Relaxed structures: R-3m RbNdO2(10-14) on I-42d CuGaSe2(110)

3 cells of RbNdO2(10-14) on 2 of CuGaSe2(110), with [20-2-1] along [1-10]; the film is strained by +2.1% and +1.3% in the plane and −1.1% along its normal. The learned potential PET-MAD placed the film on the substrate, for up to three pairs of terminations. DFT then relaxed up to 6 Å on each side of the interface, with the rest of the substrate held and the rest of the film rigid, and the same atoms of each slab alone.

The interface (24 Cu, 24 Ga, 21 Nd, 42 O, 21 Rb and 48 Se atoms), relaxed in r2SCAN+rVV10:
180
Lattice="4.6083 6.4309 0 -8.9742 6.4309 0 0 0 56" pbc="T T F"
Se -3.401 2.473 7.302
Se -5.584 8.904 7.302
Se -7.938 5.701 7.644
Se -1.146 5.7 7.644
Cu -1.494 3.41 8.247
Ga -5.898 6.819 8.222
Ga 0.893 6.819 8.222
Cu -3.676 9.841 8.247
Cu -6.474 9.459 9.444
Cu 0.317 9.459 9.444
Ga -2.25 6.434 9.641
Ga 4.541 6.435 9.641
Se 0.098 2.423 9.656
Se -4.485 5.522 9.652
Se 2.306 5.522 9.652
Se -2.085 8.853 9.656
Ga -1.067 3.226 11.612
Se -7.863 5.647 11.632
Se -1.071 5.647 11.632
Cu -5.586 6.423 11.597
Cu 1.205 6.423 11.597
Se -5.537 8.832 11.587
Se 1.254 8.832 11.587
Ga -3.25 9.657 11.612
Cu 0 0 13.591
Se 0.021 2.399 13.606
Ga -4.487 3.215 13.591
Ga 2.304 3.215 13.591
Se -4.448 5.639 13.575
Se 2.343 5.639 13.575
Cu -2.183 6.431 13.591
Se -2.161 8.83 13.606
Se -3.356 2.424 15.584
Cu -1.091 3.215 15.568
Se -1.07 5.615 15.553
Ga -5.579 6.431 15.568
Ga 1.213 6.431 15.568
Se -5.539 8.855 15.584
Cu -3.274 9.646 15.568
Se -3.253 12.045 15.553
Ga 0 0 17.546
Se 0.039 2.424 17.531
Cu -4.487 3.215 17.546
Cu 2.304 3.215 17.546
Ga -2.183 6.431 17.546
Se -2.144 8.855 17.531
Se -4.466 5.615 17.561
Se 2.326 5.615 17.561
Ga -1.091 3.215 19.524
Se -7.843 5.639 19.539
Se -1.052 5.639 19.539
Cu -5.579 6.431 19.524
Cu 1.213 6.431 19.524
Se -5.557 8.83 19.509
Se 1.234 8.83 19.509
Ga -3.274 9.646 19.524
Cu 0 0 21.502
Se 0.021 2.399 21.517
Ga -4.487 3.215 21.502
Ga 2.304 3.215 21.502
Se -4.448 5.639 21.487
Se 2.343 5.639 21.487
Cu -2.183 6.431 21.502
Se -2.161 8.83 21.517
Se -3.356 2.424 23.495
Cu -1.091 3.215 23.48
Se -1.07 5.615 23.465
Ga -5.579 6.431 23.48
Ga 1.213 6.431 23.48
Se -5.539 8.855 23.495
Cu -3.274 9.646 23.48
Se -3.253 12.045 23.465
Se 0.081 2.441 25.405
Ga -2.177 6.453 25.432
Se -4.459 5.629 25.479
Se 2.373 5.587 25.459
Ga -8.946 6.452 25.457
Se -2.19 8.869 25.454
Cu 0.081 9.652 25.468
Cu -6.605 9.6 25.567
Ga -1.061 3.257 27.38
Se -0.961 5.68 27.373
Se 1.281 8.783 27.356
Ga -3.433 9.58 27.439
Se -3.2 12.017 27.435
Cu 1.356 6.351 27.47
Cu -5.467 6.277 27.603
Se -5.662 8.75 27.629
Ga -4.797 3.754 28.581
Cu 4.19 6.566 28.848
Cu -2.421 6.731 28.857
Se -0.068 2.421 29.362
Se -2.133 9.004 29.437
Se 2.188 5.678 29.563
Ga 2.217 3.28 29.737
Se -4.357 5.761 29.667
O -6.392 9.312 31.476
Rb -6.637 6.132 32.07
Rb -0.745 1.791 32.424
Rb -3.537 3.947 32.362
Nd -4.1 9.395 32.533
O -0.605 4.949 32.609
Nd 1.681 5.199 32.577
O -3.616 7.142 32.573
Nd -1.299 7.17 32.639
O 1.168 7.427 32.826
O -1.806 9.615 32.806
O -4.825 11.717 32.834
O -4.175 9.498 34.845
O 1.834 5.194 34.907
O -1.16 7.38 34.924
Rb -7.066 8.579 35.127
Nd -1.708 9.764 35.142
Nd -4.719 11.866 35.131
Rb -1.076 4.356 35.199
Rb -4.071 6.493 35.15
Nd 1.258 7.591 35.179
O -0.936 1.36 35.376
O -3.932 3.484 35.384
O -6.922 5.661 35.385
O 1.364 7.686 37.568
O -1.628 9.83 37.568
O -4.619 11.973 37.568
Nd -0.859 1.49 37.785
Nd -3.851 3.634 37.785
Rb 1.441 4.709 37.785
Nd -6.842 5.777 37.785
Rb -1.551 6.853 37.785
Rb -4.542 8.997 37.785
O -1.465 3.873 38
O -4.456 6.017 38
O -7.448 8.16 38
O -0.737 1.596 40.184
O -3.728 3.74 40.184
O -6.719 5.883 40.184
Nd -1.343 3.975 40.401
Nd -4.334 6.118 40.401
Rb 0.958 7.194 40.401
Nd -7.325 8.262 40.401
Rb -2.034 9.338 40.401
Rb -5.025 11.481 40.401
O 1.043 4.214 40.616
O -1.948 6.358 40.616
O -4.94 8.501 40.616
O -1.22 4.081 42.8
O -4.211 6.224 42.8
O -7.203 8.368 42.8
Rb -1.143 1.104 43.017
Rb -4.134 3.248 43.017
Nd 1.165 4.316 43.017
Rb -7.125 5.391 43.017
Nd -1.826 6.459 43.017
Nd -4.817 8.603 43.017
O 0.56 6.699 43.232
O -2.431 8.842 43.232
O -5.423 10.986 43.232
O 1.266 4.48 45.491
O -1.726 6.623 45.491
O -4.717 8.767 45.491
Rb -1.575 3.684 45.674
Rb -4.566 5.828 45.674
Nd 0.684 6.831 45.735
Rb -7.558 7.972 45.674
Nd -2.307 8.974 45.735
Nd -5.299 11.118 45.735
O 3.139 7.098 45.936
O 0.148 9.241 45.936
O -2.843 11.385 45.936
O 0.834 7.039 48.102
O -2.158 9.183 48.102
O -5.149 11.326 48.102
Nd 3.305 7.333 48.273
Nd 0.314 9.477 48.273
Nd -2.678 11.621 48.273
O -1.942 3.167 48.386
O -4.933 5.311 48.386
O -7.924 7.455 48.386
Rb 0.96 4.061 48.58
Rb -2.031 6.205 48.58
Rb -5.023 8.348 48.58

The strained slab of R-3m RbNdO2(10-14) alone (21 Nd, 42 O and 21 Rb atoms), relaxed in r2SCAN+rVV10:
84
Lattice="4.6083 6.4309 0 -8.9742 6.4309 0 0 0 30.24" pbc="T T F"
Rb -0.559 1.891 7.055
Rb -3.551 4.035 7.055
Rb -6.542 6.179 7.055
O -0.617 4.968 7.235
O -3.608 7.112 7.235
O -6.599 9.255 7.235
Nd 1.723 5.075 7.406
Nd -1.268 7.219 7.406
Nd -4.259 9.363 7.406
O 1.189 7.486 7.509
O -1.803 9.63 7.509
O -4.794 11.773 7.509
O 1.87 5.279 9.663
O -1.121 7.423 9.663
O -4.113 9.566 9.663
Rb -1.036 4.389 9.902
Rb -4.028 6.533 9.902
Nd 1.324 7.676 9.857
Rb -7.019 8.677 9.902
Nd -1.668 9.82 9.857
Nd -4.659 11.963 9.857
O -0.893 1.423 10.083
O -3.884 3.567 10.083
O -6.876 5.71 10.083
O 1.419 7.767 12.288
O -1.572 9.911 12.288
O -4.563 12.055 12.288
Nd -0.804 1.571 12.504
Nd -3.795 3.715 12.504
Rb 1.496 4.791 12.504
Nd -6.786 5.859 12.504
Rb -1.495 6.935 12.504
Rb -4.486 9.078 12.504
O -1.409 3.954 12.719
O -4.401 6.098 12.719
O -7.392 8.242 12.719
O -0.681 1.677 14.904
O -3.672 3.821 14.904
O -6.664 5.965 14.904
Nd -1.287 4.056 15.12
Nd -4.278 6.2 15.12
Rb 1.013 7.276 15.12
Nd -7.27 8.343 15.12
Rb -1.978 9.419 15.12
Rb -4.97 11.563 15.12
O 1.099 4.295 15.335
O -1.893 6.439 15.335
O -4.884 8.583 15.335
O -1.164 4.162 17.52
O -4.156 6.306 17.52
O -7.147 8.449 17.52
Rb -1.087 1.186 17.736
Rb -4.078 3.329 17.736
Nd 1.221 4.397 17.736
Rb -7.07 5.473 17.736
Nd -1.77 6.541 17.736
Nd -4.762 8.684 17.736
O 0.616 6.78 17.951
O -2.376 8.924 17.951
O -5.367 11.067 17.951
O 1.321 4.561 20.21
O -1.67 6.705 20.21
O -4.661 8.848 20.21
Rb -1.519 3.766 20.394
Rb -4.511 5.909 20.394
Rb -7.502 8.053 20.394
Nd 0.74 6.912 20.454
Nd -2.252 9.056 20.454
Nd -5.243 11.199 20.454
O 3.195 7.179 20.655
O 0.204 9.323 20.655
O -2.788 11.466 20.655
O 0.89 7.121 22.821
O -2.102 9.264 22.821
O -5.093 11.408 22.821
Nd -1.247 0.984 22.992
Nd -4.239 3.128 22.992
Nd -7.23 5.271 22.992
O -1.886 3.249 23.106
O -4.877 5.392 23.106
O -7.869 7.536 23.106
Rb 1.016 4.143 23.3
Rb -1.975 6.286 23.3
Rb -4.967 8.43 23.3
